Relaxed structures from a DFT study of the gas-phase silylation IrCl3 + Si2H6 → Ir(SiH3)Cl2 + SiH3Cl

They can include metastable forms and fragments. Learned potentials proposed many of the starting structures.

A free molecule (2 Cl, 3 H, 1 Ir and 1 Si atoms, triplet), relaxed in ωB97X-D3(BJ):
7
pbc="F F F"
Ir -0.753 1.291 0.041
Cl -0.257 1.973 -1.974
Cl -1.407 0.864 2.088
Si 0.427 -0.728 -0.03
H 1.079 -0.86 -1.352
H -0.536 -1.835 0.182
H 1.447 -0.706 1.046

A free molecule (2 Cl, 3 H, 1 Ir and 1 Si atoms, singlet), relaxed in ωB97X-D3(BJ):
7
pbc="F F F"
Ir -0.895 1.2 0.021
Cl 0.259 2.114 -1.594
Cl -2.194 0.495 1.624
Si 0.491 -0.666 -0.005
H 0.416 -1.282 -1.352
H 0.046 -1.637 1.021
H 1.877 -0.223 0.283

The products' complex (3 Cl, 6 H, 1 Ir and 2 Si atoms, triplet), relaxed in ωB97X-D3(BJ):
12
pbc="F F F"
Ir 0.139 0.409 0.61
Cl -2.468 1.423 0.993
Cl -0.135 -0.974 2.362
Cl 0.561 2.177 -0.73
Si -2.184 0.144 -0.595
H -2.298 0.886 -1.86
H -3.147 -0.964 -0.45
H -0.785 -0.59 -0.613
Si 2.244 -0.492 0.139
H 3.226 0.19 1.021
H 2.251 -1.951 0.407
H 2.594 -0.26 -1.284
